Relaxed structures: amorphous SiO2/HfO2 with an oxide layer of 75% Ag and 25% Ba

Each slab has the added oxide between SiO2 below and HfO2 above. Learned potentials melted, quenched and relaxed it. DFT then relaxed only its middle, for up to 12 steps.

A slab (Ag6Ba2Hf24O101Si24), relaxed in r2SCAN:
157
Lattice="10.5 0 0 0 10.5 0 0 0 29" pbc="T T F"
O 8.038 7.598 5.357
O 1.297 8.131 5.443
O 9.515 9.741 5.38
O 1.598 0.231 5.607
O 1.614 5.299 5.56
O 8.597 4.931 5.743
O 6.602 9.758 5.836
O 2.584 2.646 5.857
Si 0.568 9.525 5.941
Si 8.099 9.102 5.987
O 4.185 0.449 6.318
Si 8.619 6.443 6.321
Si 1.216 6.733 6.284
Si 2.69 1.112 6.44
O 0.085 3.268 6.355
Si 1.607 3.85 6.365
O 10.165 6.702 6.723
Si 9.147 3.828 6.819
O 7.977 2.748 6.985
Si 5.559 10.349 6.976
O 2.138 6.81 7.619
O 8.351 9.051 7.599
O 0.426 9.484 7.567
O 6.371 1.012 7.723
O 7.773 6.522 7.694
O 2.039 4.202 7.883
O 2.243 1.185 8.009
O 9.152 0.88 8.185
Si 7.746 1.691 8.18
O 5.19 9.317 8.208
O 9.245 4.48 8.327
Si 9.56 9.828 8.355
Si 2.451 5.575 8.631
Si 8.066 5.465 8.875
O 4.051 5.562 8.877
O 6.657 4.666 8.954
Si 2.595 1.147 9.59
O 4.119 0.654 9.73
Si 4.927 9.757 9.745
O 7.501 2.006 9.769
Si 5.316 5.136 9.804
O 1.536 5.678 9.923
O 9.599 9.418 9.905
O 8.673 6.208 10.149
O 2.483 2.575 10.365
O 1.708 0.1 10.468
O 4.164 8.588 10.531
O 6.3 10.188 10.493
O 5.012 3.855 10.732
O 5.494 6.393 10.814
Si 7.041 1.042 10.998
Si 1.613 5.785 11.517
Si 9.249 9.549 11.479
Si 4.401 7.364 11.588
Si 9.098 6.546 11.665
O 8.306 0.357 11.774
O 2.962 6.603 11.873
O 8.669 8.103 11.94
Si 2.378 2.846 11.978
O 0.214 6.478 11.951
Si 1.52 0.039 12.102
O 6.237 1.948 12.073
Si 5.313 3.297 12.216
O 1.69 4.3 12.188
O 0.043 9.917 12.361
O 1.486 1.626 12.582
O 8.352 5.453 12.555
O 3.829 2.848 12.742
O 4.972 7.827 12.983
O 2.516 9.656 12.961
O 5.971 4.378 13.222
Ag 6.566 9.016 13.711
Si 7.468 4.916 13.835
O 8.093 3.619 14.478
Ag 1.677 8.084 14.472
Ag 3.777 10.312 14.485
Ba 9.327 1.384 14.598
O 8.494 9.294 14.583
Ag 0.209 4.773 14.73
O 7.36 6.252 14.764
Ag 4.446 7.552 15.058
Ag 2.895 5.134 15.246
O 0.027 6.836 15.288
O 0.72 2.87 15.401
Hf 8.668 7.67 15.544
O 5.088 0.367 15.917
Ba 5.914 2.939 16.273
O 4.507 5.153 16.822
O 9.981 1.06 17.129
O 7.272 8.078 17.088
O 7.299 0.923 17.177
O 9.953 4.738 17.25
O 4.72 8.094 17.157
O 1.885 8.253 17.244
O 9.83 8.335 17.186
O 1.989 1.112 17.346
O 1.92 4.747 17.305
O 7.215 4.921 17.315
Hf 0.678 2.91 17.407
Hf 5.968 9.877 17.372
Hf 0.594 6.426 17.588
Hf 5.905 6.395 17.654
Hf 0.647 9.976 17.75
O 4.368 2.887 18.423
Hf 3.361 4.651 18.716
Hf 3.301 8.183 18.741
O 4.439 10.109 18.681
Hf 8.488 1.235 18.761
Hf 3.28 1.29 18.845
Hf 8.524 4.606 18.77
O 9.725 2.879 18.857
Hf 8.531 8.235 18.872
O 9.686 6.509 18.997
O 4.456 6.399 19.091
O 9.72 9.961 19.145
O 1.944 2.985 19.236
O 1.925 6.517 19.189
O 7.135 9.833 19.216
O 7.277 2.915 19.269
O 7.154 6.569 19.293
O 1.962 9.883 19.294
O 3.093 1.2 20.91
O 8.344 1.2 20.914
O 3.091 4.7 20.912
O 8.343 4.699 20.916
O 3.093 8.2 20.909
O 8.345 8.198 20.915
O 0.565 1.2 21.103
O 5.815 1.2 21.107
O 0.563 4.7 21.107
O 5.813 4.698 21.106
O 0.564 8.2 21.106
O 5.817 8.199 21.105
Hf 6.931 2.95 21.399
Hf 1.679 2.951 21.393
Hf 6.93 6.448 21.397
Hf 1.679 6.451 21.393
Hf 1.68 9.95 21.391
Hf 6.931 9.949 21.396
Hf 4.343 1.198 22.496
Hf 9.596 1.198 22.497
Hf 4.342 4.697 22.497
Hf 9.593 4.699 22.5
Hf 4.343 8.198 22.493
Hf 9.594 8.199 22.499
O 0.241 2.948 22.92
O 5.49 2.949 22.923
O 3.048 2.951 22.868
O 8.3 2.951 22.874
O 0.241 6.45 22.921
O 5.488 6.447 22.919
O 3.047 6.454 22.867
O 8.298 6.451 22.872
O 0.242 9.95 22.919
O 5.49 9.948 22.919
O 3.049 9.953 22.866
O 8.299 9.952 22.872

A slab (Ag6Ba2Hf24O101Si24), relaxed in r2SCAN:
157
Lattice="10.5 0 0 0 10.5 0 0 0 29" pbc="T T F"
O 6.117 7.909 5.444
O 3.55 8.438 5.382
O 8.722 7.001 5.615
O 0.806 8.001 5.576
O 2.307 5.9 5.823
O 5.354 0.035 6.041
Si 2.321 7.546 6.004
O 6.654 5.325 6.084
Si 4.986 8.916 6.069
Si 7.18 6.887 6.174
O 6.625 2.439 6.446
Si 10.06 7.42 6.481
O 7.717 10.283 6.91
Si 6.469 0.862 6.966
O 0.992 3.598 7.017
Si 6.401 3.985 7.027
Si 1.484 5.181 7.072
O 0.138 6.085 7.241
O 9.618 8.591 7.532
O 4.889 4.062 7.597
O 2.421 7.739 7.619
O 7.299 7.582 7.66
O 4.834 8.659 7.675
Si 8.091 9.01 7.897
O 7.447 4.266 8.226
O 2.571 5.163 8.298
Si 1.266 2.675 8.352
O 0.709 1.144 8.464
O 2.889 2.609 8.543
Si 3.432 8.661 8.469
O 2.777 10.134 8.462
O 6.251 1.048 8.591
Si 3.678 4.028 8.663
Si 1.53 0.073 9.362
O 7.632 9.439 9.375
O 0.604 9.326 9.749
O 0.954 3.433 9.808
Si 7.672 4.288 9.84
Si 6.633 0.111 9.888
O 3.661 8.069 9.887
O 8.336 2.859 10.239
O 3.577 4.174 10.296
O 6.223 4.671 10.51
O 8.754 5.29 10.481
O 9.542 7.616 10.725
O 5.301 10.142 10.669
O 2.091 0.595 10.778
Si 2.05 3.945 10.956
O 7.502 0.711 11.107
Si 0.357 8.456 11.087
Si 3.35 7.719 11.399
O 1.725 7.704 11.541
Si 8.356 1.978 11.588
O 4.333 6.45 11.573
Si 8.681 6.504 11.562
O 7.037 6.854 11.634
Si 5.803 5.75 11.683
O 1.477 5.125 11.853
O 2.339 2.797 12.106
Si 2.452 1.212 12.205
O 9.747 1.421 12.218
O 10.374 9.376 12.341
Si 4.913 10.079 12.276
O 3.835 8.873 12.407
O 4.001 0.922 12.618
Ag 7.96 9.054 12.623
O 7.599 2.8 12.742
O 9.259 6.459 13.045
O 5.689 5.043 13.111
Si 10.39 0.27 13.21
O 6.119 9.971 13.278
O 1.466 0.68 13.376
Ag 0.109 4.566 13.627
Ag 2.667 5.672 13.586
Ag 4.242 2.863 13.986
Si 7.664 3.042 14.338
O 9.676 10.361 14.575
O 7.661 4.645 14.751
O 9.097 2.727 15.037
Hf 5.725 5.665 15.019
O 3.921 6.728 14.962
O 6.421 2.352 15.103
Ba 9.88 7.708 15.365
O 6.61 7.405 15.637
O 4.578 4.161 15.73
Ba 6.484 10.346 15.788
O 0.171 4.927 15.94
O 4.152 9.501 16.123
Ag 2.944 0.745 16.364
Ag 10.446 0.982 16.402
Hf 8.79 4.243 16.526
Hf 3.521 7.756 16.612
O 6.678 5.133 16.962
O 1.733 8.61 17.13
Hf 5.698 3.276 17.16
O 2.417 2.571 17.421
Hf 1.373 4.292 17.438
O 2.694 5.838 17.436
O 8.841 6.208 17.412
O 8.007 8.916 17.374
O 7.644 2.72 17.528
Hf 6.951 7.117 17.583
O 10.139 3.008 17.72
O 4.958 1.593 17.949
O 4.93 7.137 18.04
O 10.36 0.035 18.597
O 4.856 4.124 18.776
O 0.45 5.147 18.908
Hf 1.484 9.24 18.985
Hf 3.506 2.272 19.12
Hf 8.834 2.435 19.131
Hf 8.785 9.435 19.136
Hf 3.693 5.799 19.18
O 10.336 8.023 19.33
Hf 9.467 6.172 19.359
O 2.474 0.546 19.608
O 7.864 0.683 19.642
O 7.71 7.547 19.59
O 2.548 4.091 19.657
O 8.23 4.246 19.656
O 2.575 7.603 19.659
O 3.789 2.391 21.316
O 9.038 2.388 21.315
O 3.79 5.88 21.315
O 9.038 5.885 21.314
O 3.792 9.381 21.31
O 9.045 9.383 21.314
O 1.259 2.384 21.506
O 6.51 2.385 21.509
O 1.26 5.882 21.506
O 6.511 5.883 21.511
O 1.265 9.384 21.513
O 6.515 9.382 21.503
Hf 2.376 0.635 21.795
Hf 7.628 0.635 21.791
Hf 2.379 4.134 21.797
Hf 7.628 4.134 21.797
Hf 2.379 7.632 21.793
Hf 7.631 7.633 21.797
Hf 5.041 2.384 22.902
Hf 10.29 2.384 22.9
Hf 5.042 5.882 22.903
Hf 10.293 5.883 22.9
Hf 5.044 9.381 22.895
Hf 10.291 9.382 22.902
O 0.935 0.635 23.324
O 3.745 0.636 23.266
O 6.186 0.631 23.316
O 8.992 0.637 23.267
O 0.94 4.131 23.323
O 3.746 4.141 23.276
O 6.19 4.13 23.327
O 8.997 4.141 23.273
O 0.941 7.631 23.323
O 3.748 7.634 23.265
O 6.191 7.635 23.323
O 8.999 7.635 23.272

A slab (Ag6Ba2Hf24O101Si24), relaxed in r2SCAN:
157
Lattice="10.5 0 0 0 10.5 0 0 0 29" pbc="T T F"
O 10.174 3.996 5.328
O 0.719 6.55 5.396
O 10.313 9.225 5.489
O 7.575 3.194 5.63
O 9.475 1.37 5.719
O 2.319 4.42 5.706
O 6.128 1.006 5.806
Si 9.132 2.937 6.036
O 4.923 3.544 5.981
Si 0.816 5 5.96
Si 0.765 8.012 6.099
O 4.152 6.164 6.249
O 2.261 8.677 6.16
Si 6.217 2.586 6.307
Si 10.264 0.127 6.373
O 5.412 8.695 6.383
Si 3.755 4.588 6.479
O 3.888 0.28 6.559
O 1.303 0.606 6.589
Si 5.433 10.312 6.7
Si 2.505 10.096 6.962
Si 4.936 7.294 7.125
O 9.269 3.171 7.641
O 0.504 5.069 7.558
O 6.242 6.45 7.572
O 0.287 7.834 7.644
O 9.679 10.195 7.836
O 6.409 2.52 7.932
O 3.454 4.271 8.043
O 8.171 8.088 7.993
O 6.099 10.469 8.183
Si 9.75 4.507 8.426
O 4.032 7.667 8.429
Si 9.619 8.668 8.394
O 8.523 5.543 8.552
Si 7.463 6.754 8.565
O 2.544 9.824 8.554
Si 6.594 1.3 8.993
Ag 2.402 5.63 9.326
Ag 3.65 2.803 9.51
Si 3.163 8.559 9.455
Ag 1.392 0.96 9.743
O 7.989 1.32 9.785
O 10.337 4.125 9.848
O 9.804 8.773 9.991
O 5.435 1.429 10.134
O 7.022 6.913 10.133
O 2.021 7.697 10.098
O 4.198 9.286 10.431
O 1.477 2.757 11.255
Si 8.293 1.461 11.409
Si 0.062 3.652 11.399
Ag 1.163 6.481 11.614
Si 9.534 9.06 11.58
O 9.364 2.602 11.691
O 8.916 0.03 11.813
Si 5.368 1.415 11.788
Si 7.028 7.146 11.772
O 4.016 2.329 11.918
Si 4.52 9.065 12.01
O 5.713 8.013 12.128
O 8.452 7.959 12.087
O 2.084 0.476 12.162
O 6.897 1.819 12.168
Si 2.461 2.053 12.399
O 0.19 4.846 12.409
O 0.442 8.931 12.377
O 5.061 0.008 12.481
O 3.101 8.61 12.663
O 7.037 5.896 12.753
Si 1.816 9.593 13.051
O 2.264 2.687 13.799
O 4.86 4.836 13.926
Ag 9.371 6.485 13.865
Si 6.336 5.387 14.274
O 1.772 9.825 14.581
O 7.253 4.106 14.657
O 10.386 2.397 14.821
Ag 4.838 2.883 14.866
Ba 3.143 6.433 15.01
Si 1.432 2.705 15.257
O 6.262 6.657 15.295
O 4.891 0.842 15.457
O 9.55 5.167 15.479
O 4.25 8.657 15.468
Hf 8.833 3.319 15.662
O 1.661 4.203 15.809
Hf 3.206 10.274 16.088
O 2.147 1.627 16.188
O 1.082 7.206 16.461
O 7.707 2.099 16.83
Hf 5.62 7.92 16.934
Hf 0.383 5.37 17.002
Hf 6.048 0.939 17.125
O 9.784 3.519 17.491
O 4.061 6.777 17.482
O 6.979 9.619 17.513
O 4.811 2.51 17.569
O 1.962 9.861 17.71
O 4.525 9.934 17.711
O 9.676 9.843 17.8
O 9.624 6.591 17.985
Hf 0.385 8.319 18
O 6.732 6.967 18.278
O 1.701 5.14 18.531
Ba 1.694 2.592 18.969
Hf 8.449 2.867 18.987
O 6.904 4.174 19.031
O 6.788 1.384 19.146
Hf 8.269 9.987 19.107
Hf 3.137 6.335 19.215
Hf 8.173 6.237 19.31
Hf 3.238 9.68 19.295
Hf 5.329 2.957 19.351
O 1.773 7.966 19.377
O 9.378 1.183 19.729
O 3.943 1.124 19.805
O 9.323 4.531 19.824
O 4.146 4.57 19.78
O 4.281 8.085 19.826
O 9.053 8.177 19.776
O 2.807 2.858 21.422
O 8.058 2.86 21.426
O 2.798 6.344 21.425
O 8.048 6.344 21.427
O 2.805 9.848 21.424
O 8.057 9.848 21.425
O 0.081 2.85 21.616
O 5.332 2.853 21.619
O 0.075 6.346 21.621
O 5.324 6.352 21.626
O 0.081 9.845 21.613
O 5.327 9.849 21.62
Hf 4.217 1.102 21.908
Hf 9.468 1.097 21.907
Hf 4.211 4.601 21.912
Hf 9.458 4.597 21.912
Hf 4.211 8.099 21.912
Hf 9.463 8.095 21.909
Hf 1.549 2.849 23.004
Hf 6.8 2.852 23.009
Hf 1.544 6.345 23.008
Hf 6.795 6.35 23.012
Hf 1.548 9.845 23.004
Hf 6.798 9.849 23.006
O 0.4 1.095 23.431
O 2.839 1.101 23.373
O 5.651 1.101 23.434
O 8.091 1.102 23.373
O 0.394 4.596 23.438
O 2.835 4.598 23.382
O 5.644 4.601 23.441
O 8.085 4.601 23.387
O 0.396 8.098 23.437
O 2.836 8.097 23.379
O 5.646 8.104 23.442
O 8.088 8.097 23.377

A slab (Ag6Ba2Hf24O101Si24), relaxed in r2SCAN:
157
Lattice="10.5 0 0 0 10.5 0 0 0 29" pbc="T T F"
O 3.506 0.895 5.248
O 6.03 0.002 5.375
O 0.724 1.404 5.398
O 8.492 1.073 5.476
O 3.828 8.836 5.687
Si 4.524 10.298 5.911
Si 2.151 1.126 6.131
O 1.508 7.546 6.248
Si 7.138 0.727 6.321
Si 9.848 1.529 6.255
O 7.426 4.479 6.304
O 4.62 3.964 6.36
O 1.972 4.996 6.457
O 9.909 5.659 6.538
O 9.697 3.078 6.662
Si 2.565 8.672 6.731
O 6.497 2.115 6.891
Si 0.924 6.165 6.923
O 1.912 10.171 6.853
O 2.488 2.455 7.027
Si 6.124 3.7 6.963
Si 3.104 3.962 7.027
Si 8.919 4.444 7.01
O 4.598 0.019 7.549
O 7.571 10.186 7.505
O 9.974 0.565 7.569
O 3.237 8.404 8.206
Si 8.942 10.105 8.387
O 6.092 4.233 8.507
O 3.309 4.565 8.493
O 0.801 6.593 8.492
O 8.658 4.427 8.629
O 9.435 8.549 8.621
Si 4.135 9.627 8.834
Si 0.183 7.873 9.388
Si 7.321 4.497 9.595
O 5.506 9.134 9.598
O 1.154 9.146 9.707
O 3.329 0.052 9.845
O 8.508 0.292 9.76
Si 3.159 4.314 10.068
Ba 6.093 1.382 10.172
O 6.732 5.865 10.249
O 1.576 4.028 10.475
Ag 9.474 2.138 10.555
O 1.297 1.232 10.695
O 7.505 3.389 10.725
O 4.019 5.478 10.711
Si 1.946 10.18 10.681
O 3.565 2.819 10.758
O 10.103 7.414 10.824
Si 6.068 8.793 11.158
Si 1.966 2.61 11.252
Si 5.482 5.921 11.322
O 7.616 8.293 11.266
O 5.18 7.511 11.615
Si 9.1 8.139 11.902
O 5.779 10.105 12.011
O 2.282 9.633 12.11
O 9.571 9.652 12.333
O 5.744 5.152 12.661
O 1.615 2.741 12.813
O 9.639 1.825 13.225
O 10.144 4.501 13.241
O 9.226 7.112 13.159
Ag 1.678 8.082 13.376
Si 9.511 0.176 13.62
Ag 4.297 9.837 13.593
Si 0.248 3.024 13.679
Ag 4.26 6.744 13.745
Ba 7.369 3.839 14.031
Si 9.953 5.953 14.116
O 0.319 10.372 14.484
O 8.158 10.385 14.453
O 0.891 6.536 14.665
O 0.485 3.017 15.245
O 8.865 5.546 15.197
O 5.678 5.192 15.443
O 3.113 10.081 15.384
O 4.609 1.958 15.761
O 4.022 7.208 15.905
O 2.962 4.61 16.028
Hf 7.806 9.227 16.088
Si 3.642 0.792 16.336
O 6.644 7.581 16.305
Hf 1.061 10.099 16.271
Si 5.428 6.51 16.399
Hf 2.148 6.512 16.522
O 2.124 1.406 16.627
Hf 4.922 3.749 16.698
O 9.583 8.932 16.693
Hf 1.586 3.384 16.906
O 1.486 8.369 17.112
O 0.769 5.224 17.335
Ag 8.698 6.32 17.25
O 6.774 3.415 17.406
O 7.163 10.321 17.485
O 4.09 0.209 17.77
O 5.161 5.716 17.805
O 0.278 0.188 18.063
O 3.584 3.392 18.191
O 0.3 3.037 18.48
O 2.784 6.527 18.457
Hf 0.15 8.7 18.892
O 10.006 6.85 19.016
Ag 3.908 8.329 18.984
Hf 7.192 3.262 19.31
Hf 7.252 0.058 19.448
Hf 0.15 5.002 19.361
Hf 3.784 5.092 19.414
O 8.526 1.665 19.495
Hf 4.018 0.915 19.622
Hf 0.216 1.381 19.637
O 5.879 1.691 19.551
O 2.153 1.541 19.818
O 8.882 4.275 19.929
O 1.729 9.184 19.945
O 9.003 9.493 19.88
O 5.537 4.256 20.003
O 1.964 4.445 20.029
O 5.392 9.679 19.952
O 0.209 0.265 21.597
O 3.704 0.263 21.601
O 7.208 0.264 21.603
O 0.211 5.514 21.593
O 3.696 5.514 21.593
O 7.2 5.513 21.589
O 0.21 2.987 21.796
O 3.707 2.987 21.794
O 7.212 2.988 21.791
O 0.204 8.239 21.789
O 3.703 8.238 21.794
O 7.205 8.238 21.786
Hf 1.958 4.105 22.082
Hf 5.457 4.104 22.075
Hf 8.961 4.102 22.078
Hf 1.954 9.355 22.082
Hf 5.455 9.355 22.085
Hf 8.956 9.355 22.081
Hf 0.21 1.516 23.185
Hf 3.709 1.518 23.185
Hf 7.21 1.52 23.185
Hf 0.204 6.769 23.178
Hf 3.701 6.765 23.179
Hf 7.203 6.768 23.174
O 5.451 5.474 23.544
O 8.954 5.477 23.545
O 1.956 0.224 23.557
O 5.458 0.225 23.558
O 8.963 0.225 23.555
O 1.96 2.667 23.612
O 5.461 2.667 23.604
O 8.959 2.668 23.611
O 1.954 5.475 23.555
O 1.95 7.918 23.608
O 5.456 7.915 23.607
O 8.951 7.917 23.605

A slab (Ag6Ba2Hf24O101Si24), relaxed in r2SCAN:
157
Lattice="10.5 0 0 0 10.5 0 0 0 29" pbc="T T F"
O 4.682 3.587 5.397
O 3.889 1.062 5.482
O 7.399 4.626 5.51
O 5.248 6.187 5.475
O 4.439 8.883 5.572
O 2.062 2.992 5.834
O 0.279 1.008 5.914
Si 5.783 4.693 5.893
Si 3.622 2.554 6.121
O 9.86 3.636 6.086
O 9.553 6.292 6.244
O 8.658 9.953 6.17
Si 5.192 7.603 6.27
Si 4.602 10.347 6.279
O 6.201 0.14 6.447
Si 0.587 2.57 6.406
Si 8.778 4.847 6.41
O 6.732 8.081 6.547
O 0.325 8.695 6.681
Si 10.162 10.208 6.712
Si 7.301 9.563 6.949
Si 10.303 7.266 7.335
O 5.727 4.439 7.485
O 4.367 7.405 7.64
O 3.867 2.398 7.74
O 4.069 10.345 7.824
O 0.714 2.523 8.022
O 8.222 4.952 7.957
O 1.017 6.368 7.951
O 10.142 0.188 8.266
Si 6.739 4.906 8.643
O 9.318 7.638 8.579
O 7.586 9.566 8.552
Si 4.22 1.172 8.766
Si 10.347 1.604 9.033
O 8.905 2.337 9.115
Si 4.479 6.776 9.113
O 5.919 6.097 9.338
O 5.68 1.486 9.422
O 3.188 5.853 9.42
Si 1.594 6.245 9.536
Si 8.459 8.609 9.523
O 7.018 3.952 9.924
O 3.193 1.002 9.962
O 4.583 8.106 10.018
O 0.758 5.095 10.297
Si 8.201 2.958 10.424
O 9.435 9.454 10.449
O 0.219 1.277 10.571
O 1.626 7.555 10.554
O 7.59 7.737 10.567
Si 5.891 1.342 11.034
Ag 2.487 2.514 11.188
O 7.448 1.795 11.269
O 9.299 3.671 11.362
Si 4.87 8.891 11.359
O 5.724 10.248 11.358
Si 10.256 10.444 11.369
Si 0.128 4.573 11.739
Si 1.95 8.41 11.916
O 1.082 9.755 11.9
O 5.006 2.192 12.094
Si 7.223 7.381 12.098
O 3.446 9.05 12.059
Ag 5.832 4.189 12.262
O 5.72 7.974 12.409
O 1.277 3.666 12.491
O 7.151 5.856 12.513
O 9.323 0.229 12.657
O 10.198 5.712 12.756
O 8.219 8.24 13.102
Ag 3.495 1.017 13.27
O 1.728 7.726 13.355
Si 8.896 9.574 13.729
Ag 0.865 2.189 14.056
Ag 1.412 5.441 14.378
Ba 8.493 5.459 14.579
O 10.13 9.3 14.675
O 7.767 10.336 14.669
O 2.716 10.118 14.752
Ba 5.106 8.765 14.974
Hf 1.437 8.615 15.168
O 9.819 1.518 15.648
Si 8.313 0.916 15.748
O 0.174 6.923 15.847
O 7.228 2.091 15.895
O 6.804 7.067 15.891
O 2.958 7.42 15.929
Ag 3.081 1.41 16.079
O 1.14 9.884 17.157
O 5.135 10.444 17.201
O 8.374 0.233 17.282
O 4.775 2.915 17.266
O 1.522 5.052 17.416
O 8.482 5.174 17.398
Hf 0.064 1.113 17.538
Hf 6.163 1.641 17.52
O 1.586 2.264 17.514
O 4.947 5.749 17.648
Hf 10.281 6.357 17.657
Hf 3.026 6.492 17.689
Hf 6.895 6.612 17.734
O 8.849 7.744 18.191
O 1.207 7.417 18.561
O 3.522 8.238 18.591
O 9.914 2.647 18.791
O 6.488 8.312 18.75
O 6.758 2.914 18.952
Hf 1.562 3.731 18.988
Hf 4.856 4.092 18.973
Hf 1.677 9.276 18.996
Hf 8.268 9.465 18.97
Hf 4.903 9.595 18.994
Hf 8.465 4.009 19.098
O 10.219 10.357 19.337
O 6.665 0.264 19.434
O 3.283 2.942 19.412
O 3.167 0.082 19.512
O 10.185 5.216 19.488
O 3.143 5.401 19.488
O 6.776 5.386 19.508
O 1.439 4.181 21.129
O 4.937 4.181 21.128
O 8.433 4.183 21.131
O 1.448 9.432 21.125
O 4.949 9.431 21.13
O 8.444 9.433 21.126
O 1.441 1.461 21.319
O 4.942 1.459 21.326
O 8.441 1.464 21.323
O 1.442 6.71 21.323
O 4.944 6.711 21.325
O 8.443 6.711 21.324
Hf 3.191 0.347 21.609
Hf 6.692 0.347 21.612
Hf 10.191 0.348 21.605
Hf 3.192 5.597 21.61
Hf 6.691 5.596 21.613
Hf 10.191 5.597 21.612
Hf 1.438 2.932 22.712
Hf 4.938 2.935 22.714
Hf 8.438 2.933 22.716
Hf 1.445 8.185 22.711
Hf 4.946 8.184 22.715
Hf 8.445 8.184 22.712
O 3.186 1.789 23.135
O 6.69 1.786 23.14
O 10.191 1.786 23.136
O 3.187 4.232 23.086
O 6.682 4.229 23.089
O 10.184 4.229 23.085
O 3.194 7.04 23.135
O 6.696 7.037 23.14
O 10.195 7.038 23.139
O 3.196 9.483 23.086
O 6.697 9.48 23.088
O 10.194 9.48 23.078

A slab (Ag6Ba2Hf24O101Si24), relaxed in r2SCAN:
157
Lattice="10.5 0 0 0 10.5 0 0 0 29" pbc="T T F"
O 6.951 3.549 5.299
O 6.337 0.711 5.369
O 8.089 6.135 5.625
O 4.456 2.57 5.67
O 9.718 8.455 5.681
Si 6.037 2.273 5.81
O 1.895 8.942 5.833
O 7.079 8.586 5.851
O 0.237 0.528 5.976
Si 8.378 7.651 6.217
O 2.039 2.406 6.306
Si 7.242 4.876 6.271
Si 0.393 9.435 6.275
O 4.548 9.423 6.34
Si 6.135 9.835 6.29
O 3.613 6.975 6.36
O 5.799 5.492 6.665
Si 3.227 8.515 6.688
O 9.952 2.892 6.797
Si 0.662 1.818 6.882
Si 3.451 2.865 6.925
O 3.433 4.455 7.207
Si 4.321 5.8 7.231
O 6.229 2.314 7.408
O 8.01 4.345 7.616
O 8.595 7.397 7.804
O 6.647 10.227 7.788
O 0.296 9.447 7.888
Si 8.977 3.139 8.08
O 3.767 2.085 8.342
O 2.76 8.645 8.262
Si 6.831 1.205 8.409
O 0.946 1.65 8.493
O 8.358 1.677 8.511
O 4.397 6.359 8.727
Si 1.286 8.733 8.949
O 0.512 7.299 9.126
Si 9.35 7.658 9.266
O 9.865 3.481 9.428
Si 0.474 2.354 9.837
O 6.197 1.111 9.88
Si 3.421 2.711 9.881
O 9.317 9.17 10.008
O 4.145 4.142 10.136
Si 4.726 5.662 10.172
O 1.863 2.999 10.344
O 8.53 6.759 10.308
O 1.365 9.609 10.294
O 6.288 5.521 10.607
O 4.645 9.459 10.636
O 10.316 1.184 10.791
Si 5.113 0.488 10.923
O 3.876 1.531 10.876
Si 10.402 10.005 10.939
O 4.083 6.78 11.162
Si 7.324 6.532 11.394
O 6.41 7.884 11.726
Si 4.78 8.185 11.674
O 5.726 0.473 12.395
O 10.387 9.634 12.479
Ag 9.613 2.013 12.841
O 7.977 6.177 12.8
O 4.098 8.505 13.088
Ag 2.004 9.169 13.091
O 7.984 0.683 13.687
Si 6.419 1.01 13.744
O 6.087 2.608 13.868
Ag 8.523 4.51 14.033
Ba 8.619 8.639 14.061
O 0.792 5.642 14.615
O 0.432 1.514 14.739
Ag 0.647 3.592 14.701
O 5.333 5.054 14.841
O 5.798 0.192 15.03
Si 5.702 3.561 15.158
Ba 4.301 7.222 15.216
O 0.501 8.65 15.445
Ag 8.801 2.088 15.499
O 2.787 0.164 15.633
O 4.554 2.736 16.002
O 7.153 3.493 16.044
Hf 0.812 0.101 16.052
Hf 0.467 6.724 16.13
Hf 4.451 0.756 16.38
O 8.911 6.816 16.428
O 9.134 10.457 16.583
O 2.392 7.134 17.026
Ag 2.364 3.398 17.132
O 0.889 1.472 17.588
O 0.709 5.25 17.576
O 4.386 9.573 17.782
O 6.309 1.537 17.884
O 6.35 5.31 17.948
O 7.085 8.712 17.981
Hf 7.966 0.148 18.127
Hf 7.47 3.467 18.051
Hf 7.907 6.767 18.139
O 1.78 9.382 18.07
O 3.453 1.32 18.249
O 3.368 5.13 18.402
Si 2.826 6.638 18.486
O 8.843 2.08 18.613
O 8.763 4.883 18.745
Si 3.025 10.292 18.762
O 9.647 7.302 19.133
O 4.167 7.234 19.258
Hf 0.193 1.671 19.358
Hf 0.105 5.266 19.374
Hf 5.557 8.79 19.442
O 9.565 10.24 19.369
Hf 5.083 5.121 19.537
Hf 0.405 8.825 19.491
Hf 5.08 1.711 19.608
O 1.645 6.897 19.709
O 4.162 3.38 19.931
O 6.608 3.433 19.88
O 0.945 3.482 19.866
O 1.628 0.136 19.994
O 6.691 7.006 19.964
O 6.723 10.486 19.957
O 4.095 10.264 20.057
O 0.326 1.727 21.596
O 5.574 1.728 21.603
O 0.326 5.228 21.598
O 5.575 5.227 21.604
O 0.327 8.727 21.599
O 5.576 8.727 21.603
O 2.853 1.722 21.798
O 8.101 1.723 21.799
O 2.853 5.223 21.797
O 8.102 5.224 21.798
O 2.854 8.723 21.795
O 8.104 8.722 21.799
Hf 1.741 3.473 22.081
Hf 6.989 3.473 22.087
Hf 1.74 6.973 22.081
Hf 6.99 6.973 22.087
Hf 1.741 10.473 22.082
Hf 6.99 10.472 22.088
Hf 4.326 1.721 23.188
Hf 9.578 1.722 23.182
Hf 4.325 5.222 23.187
Hf 9.577 5.222 23.183
Hf 4.325 8.721 23.186
Hf 9.578 8.721 23.185
O 0.373 3.474 23.553
O 3.18 3.473 23.609
O 5.622 3.474 23.561
O 8.433 3.473 23.609
O 0.374 6.975 23.555
O 3.18 6.972 23.608
O 5.621 6.976 23.561
O 8.432 6.972 23.612
O 0.373 10.476 23.555
O 3.181 10.472 23.61
O 5.622 10.474 23.56
O 8.433 10.472 23.61
